Relaxed structures: Fdd2 PtF4(100) on R-3m Sb2Te3(0001)

4 cells of PtF4(100) on 7 of Sb2Te3(0001), with [01-1] along [41-50]; the film is strained by +2.4% and +2.2% in the plane and −2.0% along its normal. The learned potential PET-MAD placed the film on the substrate, for up to three pairs of terminations. DFT then relaxed up to 6 Å on each side of the interface, with the rest of the substrate held and the rest of the film rigid, and the same atoms of each slab alone.

The interface (128 F, 32 Pt, 42 Sb and 63 Te atoms), relaxed in r2SCAN+rVV10:
265
Lattice="-2.141 11.1251 0 -8.5641 -7.4168 0 0 0 64" pbc="T T F"
Te -6.418 -3.708 7.622
Te -8.559 0 7.622
Te -4.277 0 7.622
Te -10.7 3.709 7.622
Te -6.418 3.709 7.622
Te -2.136 3.709 7.622
Te -4.277 7.417 7.622
Sb -8.56 -2.469 9.313
Sb -4.278 -2.469 9.313
Sb -6.419 1.239 9.313
Sb -2.137 1.239 9.313
Sb -8.56 4.948 9.313
Sb -4.278 4.948 9.313
Sb -2.137 8.656 9.313
Te -8.562 -4.942 11.285
Te -6.421 -1.234 11.285
Te -2.139 -1.234 11.285
Te -8.562 2.474 11.285
Te -4.28 2.474 11.285
Te -6.421 6.183 11.285
Te -2.139 6.183 11.285
Sb -6.423 -3.708 13.253
Sb -8.564 0 13.253
Sb -4.282 0 13.253
Sb 0 0 13.253
Sb -6.423 3.708 13.253
Sb -2.141 3.708 13.253
Sb -4.282 7.417 13.253
Te -8.564 -2.472 14.954
Te -4.282 -2.472 14.954
Te -6.423 1.236 14.954
Te -2.141 1.236 14.954
Te -8.564 4.944 14.954
Te -4.282 4.944 14.954
Te -2.141 8.653 14.954
Te -8.564 -4.945 17.983
Te -6.423 -1.236 17.983
Te -2.141 -1.236 17.983
Te -8.564 2.472 17.983
Te -4.282 2.472 17.983
Te -6.423 6.181 17.983
Te -2.141 6.181 17.983
Sb -6.423 -3.708 19.684
Sb -8.564 0 19.684
Sb -4.282 0 19.684
Sb 0 0 19.684
Sb -6.423 3.708 19.684
Sb -2.141 3.708 19.684
Sb -4.282 7.417 19.684
Te -8.564 -2.472 21.658
Te -4.282 -2.472 21.658
Te -6.423 1.236 21.658
Te -2.141 1.236 21.658
Te -8.564 4.944 21.658
Te -4.282 4.944 21.658
Te -2.141 8.653 21.658
Sb -8.564 -4.945 23.632
Sb -6.423 -1.236 23.632
Sb -2.141 -1.236 23.632
Sb -8.564 2.472 23.632
Sb -4.282 2.472 23.632
Sb -6.423 6.181 23.632
Sb -2.141 6.181 23.632
Te -6.423 -3.708 25.333
Te -8.564 0 25.333
Te -4.282 0 25.333
Te 0 0 25.333
Te -6.423 3.708 25.333
Te -2.141 3.708 25.333
Te -4.282 7.417 25.333
Te -8.564 -2.472 28.362
Te -4.282 -2.472 28.362
Te -6.423 1.236 28.362
Te -2.141 1.236 28.362
Te -8.564 4.944 28.362
Te -4.282 4.944 28.362
Te -2.141 8.653 28.362
Sb -8.564 -4.945 30.063
Sb -6.423 -1.236 30.063
Sb -2.141 -1.236 30.063
Sb -8.564 2.472 30.063
Sb -4.282 2.472 30.063
Sb -6.423 6.181 30.063
Sb -2.141 6.181 30.063
Te -6.435 -3.737 32.032
Te -8.611 -0.022 31.98
Te -4.251 -0.02 31.977
Te -0.021 -0.018 32.005
Te -6.454 3.707 31.989
Te -2.127 3.71 32.008
Te -4.262 7.418 31.959
Sb -4.246 -2.488 34.046
Sb -6.455 1.192 33.956
Sb -4.305 4.954 33.983
Sb -8.575 -2.506 34.144
Sb -2.146 1.211 34.091
Sb -8.595 4.932 34.102
Sb -2.144 8.605 34.143
Te -4.399 2.488 35.588
Te -6.3 -1.246 35.688
Te -8.503 2.338 35.729
Te -6.446 6.147 35.691
Te -8.579 -4.941 35.814
Te -2.163 -1.24 35.794
Te -2.198 6.135 35.776
F -7.879 -1.286 37.746
F -8.79 4.353 37.735
F -4.477 7.428 37.706
F -5.226 0.604 38.017
F -3.116 2.343 37.952
F -2.209 9.939 38.033
F -4.722 -2.566 38.246
F -1.303 4.353 38.184
F -5.666 3.224 38.501
F -6.588 5.882 38.538
F -0.49 1.4 38.607
F -1.646 6.983 38.708
Pt -8.966 -1.764 39.236
Pt -4.489 1.909 39.195
Pt -9.933 3.808 39.163
Pt -5.682 7.409 39.196
F -8.522 2.427 39.71
F -7.544 -3.147 39.751
F -3.113 0.531 39.761
F -2.482 -2.126 39.892
F -4.24 6.188 39.975
F -7.832 -0.411 40.205
F -8.878 5.156 40.213
F -3.545 3.264 40.341
F -5.845 1.38 40.559
F -2.581 10.627 40.62
F -4.853 -3.689 40.684
F -1.573 5.078 40.731
Pt -2.366 -0.607 41.233
Pt -6.705 -4.26 41.27
Pt -7.747 1.294 41.251
Pt -3.47 4.978 41.372
F -4.108 -0.849 41.905
F -8.411 -4.672 41.955
F -9.46 1.046 41.994
F -5.191 4.745 42.108
F -7.334 2.9 42.405
F -6.286 -2.677 42.453
F -1.985 0.971 42.469
F -3.024 6.594 42.472
F -8.79 -1.819 42.594
F -6.787 0.073 42.583
F -4.511 1.901 42.585
F -9.867 3.752 42.599
F -2.468 3.782 42.632
F -7.853 5.638 42.575
F -5.563 7.466 42.569
F -3.565 9.313 42.552
Pt -7.315 -1.47 43.685
Pt -3.033 2.238 43.685
Pt -8.385 4.092 43.685
Pt -4.103 7.801 43.685
F -7.244 -5.875 44.793
F -5.107 -4.033 44.824
F -2.962 -2.166 44.793
F -5.611 -1.135 44.769
F -8.315 -0.312 44.793
F -0.825 -0.325 44.824
F -6.178 1.53 44.824
F -1.329 2.574 44.769
F -4.032 3.396 44.793
F -6.681 4.428 44.769
F -1.896 5.238 44.824
F -2.399 8.136 44.769
F -7.758 -2.993 44.853
F -3.476 0.716 44.853
F -8.829 2.57 44.853
F -4.547 6.278 44.853
Pt -5.176 0.383 45.944
Pt -0.894 4.092 45.944
Pt -6.247 5.946 45.944
Pt -1.965 9.654 45.944
F -8.329 -4.61 47.048
F -4.047 -0.902 47.048
F -9.4 0.952 47.048
F -5.118 4.661 47.048
F -6.104 -2.827 47.105
F -8.866 -1.827 47.102
F -6.639 -0.041 47.053
F -1.822 0.882 47.105
F -4.584 1.882 47.102
F -7.175 2.736 47.105
F -9.936 3.736 47.102
F -2.357 3.668 47.053
F -7.71 5.522 47.053
F -2.892 6.444 47.105
F -5.654 7.444 47.102
F -3.427 9.23 47.053
Pt -4.638 -2.397 48.21
Pt -0.357 1.311 48.21
Pt -5.709 3.165 48.21
Pt -1.427 6.873 48.21
F -7.217 -5.77 49.294
F -7.784 -3.106 49.349
F -2.934 -2.062 49.294
F -5.638 -1.239 49.318
F -8.287 -0.208 49.294
F -3.502 0.602 49.349
F -8.854 2.457 49.349
F -1.356 2.469 49.318
F -4.005 3.501 49.294
F -6.709 4.323 49.318
F -4.572 6.165 49.349
F -2.427 8.032 49.318
F -5.082 -3.92 49.378
F -0.8 -0.211 49.378
F -6.153 1.643 49.378
F -1.871 5.351 49.378
Pt -6.782 -4.252 50.469
Pt -2.5 -0.544 50.469
Pt -7.852 1.311 50.469
Pt -3.57 5.019 50.469
F -8.271 -4.594 51.557
F -6.19 -2.772 51.623
F -3.989 -0.886 51.557
F -6.719 0.053 51.608
F -1.908 0.937 51.623
F -9.341 0.968 51.557
F -7.26 2.791 51.623
F -2.437 3.761 51.608
F -5.059 4.677 51.557
F -7.79 5.615 51.608
F -2.978 6.499 51.623
F -3.507 9.324 51.608
F -8.81 -1.768 51.73
F -4.528 1.941 51.73
F -9.881 3.795 51.73
F -5.599 7.503 51.73
Pt -7.262 -1.46 52.758
Pt -2.98 2.249 52.758
Pt -8.333 4.103 52.758
Pt -4.051 7.811 52.758
F -5.526 -1.242 53.771
F -1.244 2.467 53.771
F -6.596 4.321 53.771
F -2.314 8.029 53.771
F -7.092 -5.825 53.904
F -7.618 -3.017 53.911
F -2.81 -2.116 53.904
F -8.162 -0.262 53.904
F -3.336 0.691 53.911
F -8.688 2.545 53.911
F -3.88 3.446 53.904
F -4.406 6.254 53.911
F -4.857 -4.172 54.145
F -0.575 -0.464 54.145
F -5.928 1.391 54.145
F -1.646 5.099 54.145
Pt -9.186 -3.563 55.088
Pt -4.904 0.146 55.088
Pt -10.257 2 55.088
Pt -5.975 5.708 55.088
F -6.187 -0.495 56.276
F -1.905 3.213 56.276
F -7.257 5.067 56.276
F -2.975 8.776 56.276
F -8.501 -2.424 56.403
F -4.218 1.285 56.403
F -9.571 3.139 56.403
F -5.289 6.847 56.403

The strained slab of Fdd2 PtF4(100) alone (128 F and 32 Pt atoms), relaxed in r2SCAN+rVV10:
160
Lattice="-2.141 11.1251 0 -8.5641 -7.4168 0 0 0 32" pbc="T T F"
F -7.618 -1.483 6.761
F -3.343 2.225 6.76
F -8.691 4.073 6.759
F -4.41 7.785 6.761
F -5.379 0.46 7.248
F -1.091 4.168 7.253
F -6.447 6.023 7.256
F -2.163 9.733 7.251
F -4.695 -2.392 7.525
F -0.413 1.317 7.528
F -5.771 3.165 7.523
F -1.478 6.88 7.529
Pt -8.84 -1.822 8.128
Pt -4.565 1.884 8.127
Pt -9.914 3.741 8.129
Pt -5.634 7.45 8.129
F -7.355 -3.198 8.735
F -3.075 0.51 8.728
F -8.425 2.365 8.725
F -4.143 6.073 8.722
F -7.735 -0.385 9.117
F -3.456 3.319 9.113
F -8.807 5.175 9.118
F -4.522 8.883 9.116
F -4.783 -4.049 9.648
F -0.497 -0.341 9.646
F -5.857 1.514 9.644
F -1.57 5.224 9.645
Pt -6.678 -4.312 10.183
Pt -2.395 -0.602 10.178
Pt -7.753 1.255 10.179
Pt -3.467 4.962 10.173
F -8.434 -4.602 10.831
F -4.148 -0.898 10.832
F -9.506 0.956 10.831
F -5.221 4.671 10.83
F -6.304 -2.698 11.332
F -2.025 1.011 11.33
F -7.371 2.865 11.332
F -3.098 6.573 11.327
F -8.817 -1.812 11.516
F -6.801 0.09 11.51
F -4.529 1.897 11.509
F -9.885 3.751 11.514
F -2.518 3.796 11.504
F -7.864 5.652 11.512
F -5.602 7.457 11.514
F -3.585 9.361 11.511
Pt -7.33 -1.468 12.586
Pt -3.048 2.24 12.586
Pt -8.401 4.094 12.586
Pt -4.119 7.803 12.586
F -7.259 -5.872 13.695
F -5.123 -4.031 13.725
F -2.977 -2.164 13.695
F -5.626 -1.132 13.671
F -8.33 -0.31 13.695
F -0.841 -0.322 13.725
F -6.193 1.532 13.725
F -1.344 2.576 13.671
F -4.048 3.399 13.695
F -6.697 4.43 13.671
F -1.911 5.24 13.725
F -2.415 8.139 13.671
F -7.774 -2.99 13.755
F -3.492 0.718 13.755
F -8.844 2.572 13.755
F -4.562 6.281 13.755
Pt -5.191 0.386 14.846
Pt -0.909 4.094 14.846
Pt -6.262 5.948 14.846
Pt -1.98 9.657 14.846
F -8.345 -4.608 15.949
F -4.063 -0.9 15.949
F -9.415 0.955 15.949
F -5.133 4.663 15.949
F -6.119 -2.824 16.007
F -8.881 -1.825 16.004
F -6.654 -0.038 15.955
F -1.837 0.884 16.007
F -4.599 1.884 16.004
F -7.19 2.738 16.007
F -9.951 3.738 16.004
F -2.372 3.67 15.955
F -7.725 5.524 15.955
F -2.908 6.447 16.007
F -5.67 7.446 16.004
F -3.443 9.233 15.955
Pt -4.654 -2.395 17.111
Pt -0.372 1.313 17.111
Pt -5.724 3.167 17.111
Pt -1.442 6.876 17.111
F -7.232 -5.768 18.195
F -2.95 -2.059 18.195
F -5.654 -1.237 18.22
F -8.303 -0.205 18.195
F -1.372 2.471 18.22
F -4.021 3.503 18.195
F -6.724 4.326 18.22
F -2.442 8.034 18.22
F -5.098 -3.918 18.279
F -7.799 -3.104 18.25
F -0.815 -0.209 18.279
F -3.517 0.605 18.25
F -6.168 1.645 18.279
F -8.87 2.459 18.25
F -1.886 5.354 18.279
F -4.588 6.167 18.25
Pt -6.797 -4.25 19.371
Pt -2.515 -0.541 19.371
Pt -7.868 1.313 19.371
Pt -3.586 5.021 19.371
F -8.286 -4.592 20.459
F -6.205 -2.769 20.525
F -4.004 -0.884 20.459
F -6.734 0.055 20.51
F -1.923 0.939 20.525
F -9.357 0.971 20.459
F -7.276 2.793 20.525
F -2.452 3.764 20.51
F -5.075 4.679 20.459
F -7.805 5.618 20.51
F -2.994 6.501 20.525
F -3.523 9.326 20.51
F -8.826 -1.765 20.632
F -4.544 1.943 20.632
F -9.896 3.797 20.632
F -5.614 7.505 20.632
Pt -7.278 -1.457 21.659
Pt -2.996 2.251 21.659
Pt -8.348 4.105 21.659
Pt -4.066 7.813 21.659
F -5.541 -1.239 22.672
F -1.259 2.469 22.672
F -6.612 4.323 22.672
F -2.33 8.032 22.672
F -7.107 -5.822 22.805
F -7.633 -3.015 22.812
F -2.825 -2.114 22.805
F -8.177 -0.26 22.805
F -3.351 0.693 22.812
F -8.704 2.547 22.812
F -3.895 3.449 22.805
F -4.422 6.256 22.812
F -4.873 -4.17 23.047
F -0.591 -0.461 23.047
F -5.943 1.393 23.047
F -1.661 5.101 23.047
Pt -9.202 -3.56 23.989
Pt -4.92 0.148 23.989
Pt -10.272 2.002 23.989
Pt -5.99 5.71 23.989
F -6.202 -0.493 25.178
F -1.92 3.215 25.178
F -7.273 5.07 25.178
F -2.991 8.778 25.178
F -8.516 -2.421 25.304
F -4.234 1.287 25.304
F -9.586 3.141 25.304
F -5.304 6.85 25.304
